Relaxed surfaces of PRhPt (F-43m)

Miller indices refer to the conventional cell with roughly a = 5.6 Å. A slab's termination, or an adsorbate's site, needn't be the most stable one. Unless it was free, the lattice is the bulk crystal's, which may come from another functional.

A (111) slab (3 P, 3 Pt and 3 Rh atoms), relaxed in RPBE with the first 5 atoms held:
9
Lattice="4.0083 0 0 -2.0042 3.4713 0 0 0 22.522" pbc="T T F"
Rh 2.004 1.157 6.137
P 0 0 6.68
Pt 0 2.314 7.615
Rh 0 0 9.193
P 0 2.314 10.011
Pt 2.004 1.157 10.865
Rh 0 2.314 12.425
P 2.004 1.157 13.321
Pt 0 0 13.826

A (111) slab with H added as an adsorbate (1 H, 9 P, 9 Pt and 9 Rh atoms), relaxed in RPBE with the first 15 atoms held:
28
Lattice="0 6.9426 0 -6.0125 3.4713 0 0 0 22.522" pbc="T T F"
Rh -2.004 1.157 6.137
Rh -4.008 4.628 6.137
Rh 0 4.628 6.137
P 0 0 6.68
P -2.004 3.471 6.68
P -4.008 6.943 6.68
Pt -4.008 2.314 7.615
Pt 0 2.314 7.615
Pt -2.004 5.786 7.615
Rh 0 0 9.193
Rh -2.004 3.471 9.193
Rh -4.008 6.943 9.193
P -4.008 2.314 10.011
P 0 2.314 10.011
P -2.004 5.786 10.011
Pt -2.004 1.157 10.801
Pt -4.008 4.628 10.819
Pt 0 4.628 10.801
Rh -0.063 2.351 12.394
Rh -1.941 5.822 12.394
Rh -4.008 9.184 12.394
P -2.004 1.157 13.241
P 0 4.628 13.241
Pt -5.902 3.535 13.826
Pt -2.115 3.535 13.826
Pt -4.008 6.815 13.826
P -4.008 4.628 14.618
H -4.008 4.628 16.052

A (111) slab with H added as an adsorbate (1 H, 9 P, 9 Pt and 9 Rh atoms), relaxed in RPBE with the first 15 atoms held:
28
Lattice="0 6.9426 0 -6.0125 3.4713 0 0 0 22.522" pbc="T T F"
Rh -2.004 1.157 6.137
Rh -4.008 4.628 6.137
Rh 0 4.628 6.137
P 0 0 6.68
P -2.004 3.471 6.68
P -4.008 6.943 6.68
Pt -4.008 2.314 7.615
Pt 0 2.314 7.615
Pt -2.004 5.786 7.615
Rh 0 0 9.193
Rh -2.004 3.471 9.193
Rh -4.008 6.943 9.193
P -4.008 2.314 10.011
P 0 2.314 10.011
P -2.004 5.786 10.011
Pt -2.041 1.179 10.846
Pt -6.012 8.057 10.846
Pt -3.971 4.65 10.85
Rh -0.002 2.185 12.4
Rh -1.887 5.853 12.399
Rh -4.121 9.32 12.4
P -1.951 1.127 13.377
P -4.071 4.592 13.382
P 0 4.69 13.377
Pt -2.007 3.474 13.697
Pt -4.007 6.939 13.697
Pt -0.003 6.941 14.189
H -5.987 3.486 15.798

A (111) slab (9 P, 9 Pt and 9 Rh atoms), relaxed in RPBE with the first 15 atoms held:
27
Lattice="0 6.9426 0 -6.0125 3.4713 0 0 0 22.522" pbc="T T F"
Rh -2.004 1.157 6.137
Rh -4.008 4.628 6.137
Rh 0 4.628 6.137
P 0 0 6.68
P -2.004 3.471 6.68
P -4.008 6.943 6.68
Pt -4.008 2.314 7.615
Pt 0 2.314 7.615
Pt -2.004 5.786 7.615
Rh 0 0 9.193
Rh -2.004 3.471 9.193
Rh -4.008 6.943 9.193
P -4.008 2.314 10.011
P 0 2.314 10.011
P -2.004 5.786 10.011
Pt -2.004 1.157 10.801
Pt 0 4.628 10.801
Pt -4.008 4.628 10.859
Rh -0.063 2.351 12.393
Rh -1.941 5.822 12.393
Rh -4.008 9.184 12.393
P -2.004 1.157 13.243
P 0 4.628 13.243
Pt -5.921 3.524 13.832
Pt -2.095 3.524 13.832
Pt -4.008 6.838 13.832
P -4.008 4.628 14.425

A (111) slab with S added as an adsorbate (9 P, 9 Pt, 9 Rh and 1 S atoms), relaxed in RPBE with the first 15 atoms held:
28
Lattice="0 6.9426 0 -6.0125 3.4713 0 0 0 22.522" pbc="T T F"
Pt 0 0 6.21
Pt -2.004 3.471 6.21
Pt -4.008 6.943 6.21
P -2.004 1.157 6.723
P -4.008 4.628 6.723
P 0 4.628 6.723
Rh -4.008 2.314 7.61
Rh 0 2.314 7.61
Rh -2.004 5.786 7.61
Pt -2.004 1.157 9.193
Pt -4.008 4.628 9.193
Pt 0 4.628 9.193
P -4.008 2.314 10.011
P 0 2.314 10.011
P -2.004 5.786 10.011
Rh -2.004 3.472 10.801
Rh -4.008 6.942 10.801
Rh -0.001 0 10.873
Pt -3.914 2.26 12.43
Pt -2.1 5.729 12.434
Pt -6.012 5.896 12.434
P -0.003 0.002 13.211
P -2.004 3.471 13.47
P -4.008 6.942 13.47
Rh -1.946 1.123 13.96
Rh -4.07 4.591 13.963
Rh -6.011 8.172 13.963
S -6.001 3.465 15.427

A (111) slab with S added as an adsorbate (9 P, 9 Pt, 9 Rh and 1 S atoms), relaxed in RPBE with the first 15 atoms held:
28
Lattice="0 6.9426 0 -6.0125 3.4713 0 0 0 22.522" pbc="T T F"
Pt 0 0 6.21
Pt -2.004 3.471 6.21
Pt -4.008 6.943 6.21
P -2.004 1.157 6.723
P -4.008 4.628 6.723
P 0 4.628 6.723
Rh -4.008 2.314 7.61
Rh 0 2.314 7.61
Rh -2.004 5.786 7.61
Pt -2.004 1.157 9.193
Pt -4.008 4.628 9.193
Pt 0 4.628 9.193
P -4.008 2.314 10.011
P 0 2.314 10.011
P -2.004 5.786 10.011
Rh -2.004 3.404 10.871
Rh -5.954 3.505 10.871
Rh -4.067 6.976 10.87
Pt -2.004 5.786 12.27
Pt -4.008 2.314 12.532
Pt 0.001 2.314 12.532
P -2.004 3.387 13.371
P -5.94 3.513 13.371
P -4.08 6.984 13.371
Rh -3.826 4.733 13.999
Rh -0.182 4.733 13.999
Rh -2.003 7.89 13.999
S -2.003 5.785 15.403
